Relaxed structures: P-3m1 CaCd2P2(10-11) on I-42d CuInS2(101)

3 cells of CaCd2P2(10-11) on 3 of CuInS2(101), with [01-1-1] along [1-3-1]; the film is strained by +4.0% and −3.5% in the plane and +0.1% along its normal. The learned potential PET-MAD placed the film on the substrate, for up to three pairs of terminations. DFT then relaxed up to 6 Å on each side of the interface, with the rest of the substrate held and the rest of the film rigid, and the same atoms of each slab alone.

The interface (21 Ca, 42 Cd, 30 Cu, 30 In, 42 P and 60 S atoms), relaxed in r2SCAN+rVV10:
225
Lattice="8.2456 6.1944 0 -8.2456 6.1944 0 0 0 60.48" pbc="T T F"
S -4.144 5.666 6.997
S 1.353 5.666 6.997
S 6.85 5.666 6.997
S -1.138 3.288 8.198
S 4.359 3.288 8.198
S 1.611 9.483 8.198
In -5.107 7.411 8.282
In 0.39 7.411 8.282
In 5.887 7.411 8.282
In -2.731 5.019 8.862
In 2.766 5.019 8.862
In 0.017 11.214 8.862
S -6.98 7.021 9.779
S -1.483 7.021 9.779
S 4.014 7.021 9.779
Cu -0.102 2.672 10.137
Cu -2.851 8.867 10.137
Cu 2.646 8.867 10.137
S -4.26 4.461 10.781
S 1.237 4.461 10.781
S -1.512 10.655 10.781
Cu -5.479 6.309 11.383
Cu 0.018 6.309 11.383
Cu 5.515 6.309 11.383
S -1.388 1.922 11.893
S -4.137 8.117 11.893
S 1.36 8.117 11.893
In -2.748 3.852 12.641
In 2.748 3.852 12.641
In 0 10.046 12.641
S -6.712 5.705 13.257
S -1.215 5.705 13.257
S 4.282 5.705 13.257
In 0 1.364 13.873
In -2.748 7.559 13.873
In 2.748 7.559 13.873
S -4.123 3.289 14.631
S 1.374 3.289 14.631
S -1.374 9.483 14.631
Cu -5.497 5.071 15.104
Cu 0 5.071 15.104
Cu 5.497 5.071 15.104
S -4.282 6.925 15.72
S 1.215 6.925 15.72
S 6.712 6.925 15.72
Cu -2.748 2.584 16.336
Cu 2.748 2.584 16.336
Cu 0 8.778 16.336
S -1.374 4.367 16.808
S 4.123 4.367 16.808
S 1.374 10.561 16.808
In 0 0.097 17.567
In -2.748 6.291 17.567
In 2.749 6.291 17.567
S 1.534 1.95 18.183
S -1.215 8.144 18.183
S 4.282 8.144 18.183
In 0 3.803 18.799
In -2.748 9.998 18.799
In 2.748 9.998 18.799
S -4.123 5.728 19.558
S 1.374 5.728 19.558
S 6.871 5.728 19.558
Cu -5.497 7.51 20.03
Cu 0 7.51 20.03
Cu 5.497 7.51 20.03
S -1.534 3.17 20.646
S 3.963 3.17 20.646
S 1.215 9.364 20.646
Cu -2.748 5.023 21.262
Cu 2.748 5.023 21.262
Cu 0 11.217 21.262
S -6.871 6.806 21.735
S -1.374 6.806 21.735
S 4.123 6.806 21.735
In 0 2.536 22.494
In -2.748 8.73 22.494
In 2.748 8.73 22.494
S -3.963 4.389 23.109
S 1.534 4.389 23.109
S -1.215 10.584 23.109
In -5.497 6.243 23.725
In 0 6.243 23.725
In 5.497 6.243 23.725
S -1.374 1.972 24.484
S -4.123 8.167 24.484
S 1.374 8.167 24.484
Cu -2.748 3.755 24.957
Cu 2.748 3.755 24.957
Cu 0 9.95 24.957
S -7.031 5.609 25.573
S -1.534 5.609 25.573
S 3.963 5.609 25.573
Cu 2.787 7.488 26.146
Cu 0.002 1.277 26.208
Cu -2.759 7.455 26.209
S -1.379 9.252 26.617
S 4.115 9.283 26.638
S 1.418 3.021 26.712
In -0.048 4.888 27.433
In 5.445 4.905 27.429
In -5.429 5.051 27.395
S 1.51 6.756 27.904
S 6.856 6.874 27.954
S -3.916 6.884 28.123
In 0.129 8.723 28.522
In -2.904 2.513 28.731
In 2.675 2.452 28.819
Cu 0.214 0.222 29.364
Cu 3.047 6.28 29.434
S 1.385 10.706 29.353
S -1.376 4.361 29.507
S 4.173 4.374 29.529
Cu -2.298 6.412 29.619
S 3.698 8.162 30.441
S -1.133 8.114 30.474
S 1.233 1.694 30.644
Cu -2.291 9.994 30.887
Cu -0.617 2.837 31.068
Cu 2.58 10.021 31.203
Cd 4.676 6.866 32.5
Cd -3.419 4.581 32.601
Cd -3.613 8.786 32.842
P -1.876 2.618 32.937
P 6.152 4.79 32.905
Ca -0.05 8.707 33.11
Ca 0.241 0.619 33.189
P -2.181 6.691 33.179
P -6.034 4.623 33.275
Ca 0.15 4.71 33.468
P 2.177 6.742 33.543
P 2.252 2.642 33.771
Cd 3.496 4.778 34.471
Cd -4.751 6.634 34.452
Cd 3.252 8.813 34.477
Cd -1.63 2.571 35.534
Cd -1.659 10.851 35.514
Cd -1.698 6.705 35.682
P -0.249 0.503 36.281
P -0.27 8.791 36.283
P -0.271 4.643 36.351
Ca 1.855 6.708 36.635
Ca 1.913 2.583 36.655
Ca 1.845 10.853 36.691
P 4.094 8.791 36.869
P 4.087 4.668 36.952
P -4.24 6.691 36.984
Cd -2.788 4.654 37.623
Cd 5.457 6.719 37.623
Cd -2.788 8.784 37.623
Cd 0.153 0.514 38.882
Cd 0.153 4.644 38.882
Cd 0.153 8.773 38.882
P 1.55 2.569 39.594
P 1.55 6.699 39.594
P 1.55 10.828 39.594
Ca 3.706 4.649 39.89
Ca -4.54 6.714 39.89
Ca 3.706 8.779 39.89
P -2.383 4.666 40.188
P 5.862 6.73 40.188
P -2.383 8.795 40.188
Cd -0.989 2.589 40.901
Cd -0.989 6.719 40.901
Cd -0.989 10.848 40.901
Cd 1.953 2.579 42.16
Cd 1.953 6.708 42.16
Cd 1.953 10.838 42.16
P 3.35 4.634 42.872
P -4.896 6.699 42.872
P 3.35 8.763 42.872
Ca -2.74 4.649 43.168
Ca 5.505 6.714 43.168
Ca -2.74 8.779 43.168
P -0.584 2.601 43.467
P -0.584 6.73 43.467
P -0.584 10.86 43.467
Cd 0.811 4.654 44.179
Cd -7.435 6.719 44.179
Cd 0.811 8.784 44.179
Cd 3.752 4.644 45.439
Cd -4.493 6.708 45.439
Cd 3.752 8.773 45.439
P -3.096 4.634 46.15
P 5.149 6.699 46.15
P -3.096 8.763 46.15
Ca -0.941 2.585 46.447
Ca -0.941 6.714 46.447
Ca -0.941 10.844 46.447
P 1.216 4.666 46.745
P -7.03 6.731 46.745
P 1.216 8.795 46.745
Cd 2.61 2.589 47.457
Cd -5.635 4.654 47.457
Cd 2.61 6.719 47.457
Cd -2.693 4.644 48.717
Cd 5.552 6.708 48.717
Cd -2.694 8.773 48.717
P -1.284 2.581 49.381
P -1.284 6.71 49.381
P -1.284 10.84 49.381
Ca 0.902 4.649 49.693
Ca -7.344 6.714 49.693
Ca 0.902 8.779 49.693
P 3.059 2.586 50.003
P -5.187 4.651 50.003
P 3.059 6.716 50.003
Cd 4.477 4.649 50.787
Cd -3.768 6.714 50.787
Cd 4.477 8.779 50.787
Cd -0.61 2.586 51.847
Cd -0.61 6.716 51.847
Cd -0.61 10.845 51.847
P 0.532 0.521 52.829
P 0.532 4.65 52.829
P 0.532 8.78 52.829
Ca 2.673 2.587 52.925
Ca -5.573 4.652 52.925
Ca 2.673 6.717 52.925
P 4.75 4.655 53.36
P -3.495 6.72 53.36
P 4.75 8.784 53.36
Cd -2.026 4.654 53.503
Cd 6.22 6.719 53.503
Cd -2.026 8.784 53.503

The strained slab of P-3m1 CaCd2P2(10-11) alone (21 Ca, 42 Cd and 42 P atoms), relaxed in r2SCAN+rVV10:
105
Lattice="8.2456 6.1944 0 -8.2456 6.1944 0 0 0 34.56" pbc="T T F"
Cd -3.43 4.648 6.922
Cd 4.815 6.711 6.921
Cd -3.43 8.773 6.922
P -1.954 2.582 7.068
P -1.95 6.71 7.066
P -1.953 10.84 7.068
Ca 0.124 0.516 7.514
Ca 0.126 4.646 7.515
Ca 0.126 8.775 7.515
P 2.274 2.582 7.594
P -5.972 4.646 7.594
P 2.274 6.712 7.596
Cd 3.401 4.646 8.596
Cd -4.851 6.711 8.598
Cd 3.403 8.776 8.596
Cd -1.703 2.582 9.652
Cd -1.704 6.711 9.65
Cd -1.703 10.841 9.652
P -0.272 0.516 10.429
P -0.272 4.646 10.429
P -0.272 8.775 10.429
Ca 1.877 2.582 10.752
Ca 1.877 6.71 10.75
Ca 1.877 10.838 10.751
P 4.064 4.65 11.062
P -4.182 6.715 11.061
P 4.064 8.78 11.062
Cd -2.771 4.652 11.731
Cd 5.474 6.716 11.731
Cd -2.771 8.781 11.731
Cd 0.17 0.511 12.991
Cd 0.17 4.641 12.991
Cd 0.17 8.771 12.991
P 1.567 2.566 13.702
P 1.567 6.696 13.702
P 1.567 10.825 13.702
Ca 3.723 4.647 13.998
Ca -4.523 6.712 13.998
Ca 3.723 8.776 13.998
P -2.366 4.663 14.297
P 5.879 6.728 14.297
P -2.367 8.793 14.297
Cd -0.972 2.587 15.009
Cd -0.972 6.716 15.009
Cd -0.972 10.846 15.009
Cd 1.97 2.576 16.269
Cd 1.97 6.706 16.269
Cd 1.97 10.835 16.269
P 3.366 4.631 16.98
P -4.879 6.696 16.98
P 3.366 8.761 16.98
Ca -2.723 4.647 17.277
Ca 5.522 6.712 17.277
Ca -2.723 8.776 17.277
P -0.567 2.598 17.575
P -0.567 6.728 17.575
P -0.567 10.857 17.575
Cd 0.828 4.652 18.287
Cd -7.418 6.716 18.287
Cd 0.828 8.781 18.287
Cd 3.769 4.641 19.547
Cd -4.476 6.706 19.547
Cd 3.769 8.771 19.547
P -3.079 4.631 20.259
P 5.166 6.696 20.259
P -3.08 8.761 20.259
Ca -0.924 2.582 20.555
Ca -0.924 6.712 20.555
Ca -0.924 10.841 20.555
P 1.233 4.663 20.853
P -7.013 6.728 20.853
P 1.233 8.793 20.853
Cd 2.627 2.587 21.566
Cd -5.618 4.652 21.566
Cd 2.627 6.716 21.566
Cd -2.677 4.641 22.825
Cd 5.569 6.706 22.825
Cd -2.677 8.771 22.825
P -1.268 2.578 23.489
P -1.268 6.708 23.489
P -1.267 10.837 23.489
Ca 0.919 4.646 23.802
Ca -7.327 6.711 23.802
Ca 0.919 8.776 23.802
P 3.076 2.584 24.111
P -5.17 4.648 24.111
P 3.076 6.713 24.111
Cd 4.494 4.646 24.895
Cd -3.751 6.711 24.895
Cd 4.494 8.776 24.895
Cd -0.593 2.583 25.955
Cd -0.593 6.713 25.955
Cd -0.593 10.843 25.955
P 0.549 0.518 26.937
P 0.549 4.647 26.937
P 0.549 8.777 26.937
Ca 2.69 2.584 27.034
Ca -5.556 4.649 27.034
Ca 2.69 6.714 27.034
P 4.767 4.652 27.469
P -3.478 6.717 27.469
P 4.767 8.781 27.469
Cd -2.009 4.651 27.611
Cd 6.237 6.716 27.611
Cd -2.009 8.781 27.611

The interface (21 Ca, 42 Cd, 30 Cu, 30 In, 42 P and 60 S atoms), relaxed in r2SCAN+rVV10:
225
Lattice="8.2456 6.1944 0 -8.2456 6.1944 0 0 0 60.48" pbc="T T F"
S 1.465 2.058 7.014
S -1.284 8.253 7.014
S 4.213 8.253 7.014
Cu -0.006 0.662 7.651
Cu -2.754 6.857 7.651
Cu 2.743 6.857 7.651
Cu 0.31 3.42 8.302
Cu -2.439 9.614 8.302
Cu 3.059 9.614 8.302
S -4.255 5.568 8.481
S 1.242 5.568 8.481
S 6.739 5.568 8.481
In -5.601 7.635 9.062
In -0.104 7.635 9.062
In 5.393 7.635 9.062
S -1.273 3.237 9.846
S 4.224 3.237 9.846
S 1.476 9.432 9.846
In -2.747 5.154 10.43
In 2.75 5.154 10.43
In 0.001 11.348 10.43
S -6.851 7.053 11.17
S -1.354 7.053 11.17
S 4.143 7.053 11.17
Cu 0.013 2.629 11.653
Cu -2.736 8.823 11.653
Cu 2.762 8.823 11.653
S -4.282 4.486 12.264
S 1.215 4.486 12.264
S -1.534 10.68 12.264
Cu -5.497 6.339 12.88
Cu 0 6.339 12.88
Cu 5.497 6.339 12.88
S -1.374 1.927 13.353
S -4.123 8.122 13.353
S 1.374 8.122 13.353
In -2.748 3.852 14.112
In 2.748 3.852 14.112
In 0 10.046 14.112
S -6.712 5.705 14.727
S -1.215 5.705 14.727
S 4.282 5.705 14.727
In 0 1.364 15.343
In -2.748 7.559 15.343
In 2.748 7.559 15.343
S -4.123 3.289 16.102
S 1.374 3.289 16.102
S -1.374 9.483 16.102
Cu -5.497 5.071 16.575
Cu 0 5.071 16.575
Cu 5.497 5.071 16.575
S -4.282 6.925 17.19
S 1.215 6.925 17.19
S 6.712 6.925 17.19
Cu -2.748 2.584 17.806
Cu 2.748 2.584 17.806
Cu 0 8.778 17.806
S -1.374 4.367 18.279
S 4.123 4.367 18.279
S 1.374 10.561 18.279
In 0 0.097 19.038
In -2.748 6.291 19.038
In 2.749 6.291 19.038
S 1.534 1.95 19.654
S -1.215 8.144 19.654
S 4.282 8.144 19.654
In 0 3.803 20.269
In -2.748 9.998 20.269
In 2.748 9.998 20.269
S -4.123 5.728 21.028
S 1.374 5.728 21.028
S 6.871 5.728 21.028
Cu -5.497 7.51 21.501
Cu 0 7.51 21.501
Cu 5.497 7.51 21.501
S -1.534 3.17 22.117
S 3.963 3.17 22.117
S 1.215 9.364 22.117
Cu -2.748 5.023 22.733
Cu 2.748 5.023 22.733
Cu 0 11.217 22.733
S -6.871 6.806 23.205
S -1.374 6.806 23.205
S 4.123 6.806 23.205
In 0 2.536 23.964
In -2.748 8.73 23.964
In 2.748 8.73 23.964
S -3.963 4.389 24.58
S 1.534 4.389 24.58
S -1.215 10.584 24.58
In -5.497 6.243 25.196
In 0 6.243 25.196
In 5.497 6.243 25.196
S -1.396 1.984 25.932
S -4.11 8.171 25.941
S 1.38 8.142 25.962
Cu 2.763 3.744 26.421
Cu -2.832 3.708 26.507
Cu 0.023 9.948 26.456
S -7.03 5.631 27.033
S -1.587 5.614 26.961
S 3.987 5.58 27.019
Cu -0.021 1.302 27.65
Cu 2.65 7.33 27.726
Cu -2.717 7.515 27.652
S 1.398 3.04 28.084
S 4.041 9.083 28.173
S -1.25 9.185 28.22
In -0.09 4.85 28.8
In -5.314 5.016 28.784
In 5.595 4.956 28.824
S -3.967 6.943 29.44
S 6.855 7.027 29.464
S 1.503 6.615 29.612
In 2.53 2.304 30.29
S -1.966 4.478 30.299
In 0.162 8.617 30.267
In 5.011 8.509 30.489
S 1.45 10.663 30.638
S 4.226 4.317 30.719
Cd -0.114 1.699 31.578
Ca 2.237 5.72 32.392
Cd -1.763 5.866 32.392
Cd -2.056 10.144 32.464
P -0.448 8.052 32.758
P 4.075 8.069 32.877
P -0.104 3.851 33.114
P -0.384 12.075 33.14
Ca 1.97 10.176 33.264
Ca 2.117 1.806 33.625
P -4.115 5.881 33.647
P 3.965 3.975 33.955
Cd -2.641 3.658 34.147
Cd 5.442 6.223 34.19
Cd -2.917 8.021 34.378
Cd 0.183 7.969 35.447
Cd 0.319 3.867 35.592
Cd 0.137 12.113 35.612
P 1.576 5.978 36.324
P 1.571 10.022 36.288
P 1.583 1.744 36.4
Ca -4.432 5.86 36.558
Ca 3.767 3.905 36.71
Ca 3.732 7.995 36.683
P -2.333 3.821 36.83
P 5.867 5.97 36.881
P -2.287 7.993 36.887
Cd -0.939 1.798 37.612
Cd -0.939 5.927 37.612
Cd -0.939 10.057 37.612
Cd 2.002 1.787 38.871
Cd 2.002 5.917 38.871
Cd 2.002 10.046 38.871
P 3.399 3.842 39.583
P -4.846 5.907 39.583
P 3.399 7.972 39.583
Ca -2.691 3.858 39.879
Ca 5.555 5.923 39.879
Ca -2.691 7.987 39.879
P -0.534 1.809 40.177
P -0.534 5.939 40.177
P -0.534 10.068 40.177
Cd 0.86 3.862 40.89
Cd -7.385 5.927 40.89
Cd 0.86 7.992 40.89
Cd 3.802 3.852 42.15
Cd -4.444 5.917 42.15
Cd 3.802 7.981 42.15
P -3.047 3.842 42.861
P 5.199 5.907 42.861
P -3.047 7.972 42.861
Ca -0.891 1.793 43.157
Ca -0.891 5.923 43.157
Ca -0.891 10.052 43.157
P 1.265 3.874 43.456
P -6.98 5.939 43.456
P 1.265 8.004 43.456
Cd 2.66 5.927 44.168
Cd -5.586 7.992 44.168
Cd 2.66 10.057 44.168
Cd -2.644 3.852 45.428
Cd 5.602 5.917 45.428
Cd -2.644 7.981 45.428
P -1.247 1.777 46.139
P -1.247 5.907 46.139
P -1.247 10.037 46.139
Ca 0.908 3.858 46.436
Ca -7.337 5.923 46.436
Ca 0.908 7.987 46.436
P 3.065 5.939 46.734
P -5.181 8.004 46.734
P 3.065 10.068 46.734
Cd 4.459 3.862 47.446
Cd -3.786 5.927 47.446
Cd 4.46 7.992 47.446
Cd -0.845 1.787 48.706
Cd -0.845 5.917 48.706
Cd -0.844 10.046 48.706
P 0.565 3.854 49.37
P -7.681 5.919 49.37
P 0.565 7.983 49.37
Ca 2.751 5.922 49.682
Ca -5.495 7.987 49.682
Ca 2.751 10.052 49.682
P 4.908 3.859 49.992
P -3.337 5.924 49.992
P 4.908 7.989 49.992
Cd -1.919 3.857 50.776
Cd 6.326 5.922 50.776
Cd -1.919 7.987 50.776
Cd 1.239 3.859 51.836
Cd -7.007 5.924 51.836
Cd 1.239 7.989 51.836
P 2.381 1.794 52.818
P 2.381 5.923 52.818
P 2.381 10.053 52.818
Ca 4.522 3.86 52.914
Ca -3.724 5.925 52.914
Ca 4.522 7.99 52.914
P -1.646 3.863 53.349
P 6.599 5.928 53.349
P -1.646 7.992 53.349
Cd -0.177 1.798 53.492
Cd -0.177 5.927 53.492
Cd -0.177 10.057 53.492
